Relaxed structures from a DFT study of the aqueous cleavage of the Si-O bond of Si(OH)3-OSiH3 (a cluster model of SiO2) by HF2⁻; 3 further explicit waters

They can include metastable forms and fragments. Learned potentials proposed many of the starting structures.

The reactants' complex (2 F, 13 H, 7 O and 2 Si atoms, charge -1, singlet), relaxed in B3LYP-D4 in a continuum of water:
24
pbc="F F F"
O 0.779 -0.62 -0.544
Si 0.85 0.304 0.817
O -0.581 0.256 1.599
O 1.319 1.812 0.42
O 2.004 -0.257 1.819
Si 2.575 -1.532 2.686
F -2.629 0.057 0.046
F -0.597 3.337 -0.427
O 0.096 0.603 -2.917
O -1.424 -2.106 -0.798
O -1.898 1.761 -1.608
H 0.033 -1.281 -0.607
H -1.414 0.204 1.045
H 0.613 2.434 0.086
H 1.669 -1.816 3.825
H 3.918 -1.174 3.195
H 2.67 -2.735 1.823
H -1.302 2.535 -1.036
H -0.134 -0.098 -3.546
H 0.457 0.134 -2.126
H -2 -1.358 -0.483
H -1.545 -2.815 -0.149
H -2.235 1.059 -0.936
H -1.222 1.294 -2.186

The products' complex (2 F, 13 H, 7 O and 2 Si atoms, charge -1, singlet), relaxed in B3LYP-D4 in a continuum of water:
24
pbc="F F F"
O 1.458 1.994 -0.727
Si 0.072 2.407 0.015
O -1.252 2.151 -0.883
O -0.05 1.771 1.5
O 1.92 -0.599 -0.343
Si 2.28 -1.151 1.172
F 0.182 4.007 0.21
F 0.061 -1.665 -1.607
O -1.872 -0.081 1.968
O -1.61 -2.203 0.307
O -1.195 0.283 -2.739
H 1.718 1.038 -0.629
H -1.225 1.458 -1.61
H -0.751 1.075 1.671
H 3.114 -0.113 1.823
H 3.045 -2.423 1.105
H 1.053 -1.385 1.973
H -0.686 0.556 -3.517
H -2.767 0.259 1.819
H -1.78 -0.855 1.35
H -0.961 -2.026 -0.43
H -1.241 -2.954 0.796
H 1.176 -1.058 -0.875
H -0.69 -0.486 -2.345

An intermediate (2 F, 13 H, 7 O and 2 Si atoms, charge -1, singlet), relaxed in B3LYP-D4 in a continuum of water:
24
pbc="F F F"
O 0.946 1.088 -0.804
Si 0.488 1.288 0.824
O 1.614 1.156 2.064
O -1.12 1.715 1.139
O 0.088 -0.377 0.916
Si 0.486 -1.671 1.81
F 0.881 2.998 0.673
F -0.31 -2.359 -2.451
O -1.074 -0.101 -2.221
O 2.219 -1.29 -1.622
O -2.96 0.318 -0.316
H 1.263 1.903 -1.222
H 2.058 1.99 2.273
H -1.276 2.671 1.111
H 0.095 -1.511 3.238
H -0.24 -2.852 1.271
H 1.941 -1.976 1.771
H -0.677 -1.393 -2.345
H -1.83 -0.021 -1.58
H -0.324 0.364 -1.768
H 1.445 -1.804 -1.916
H 1.825 -0.452 -1.296
H -2.342 0.805 0.287
H -3.198 -0.489 0.166
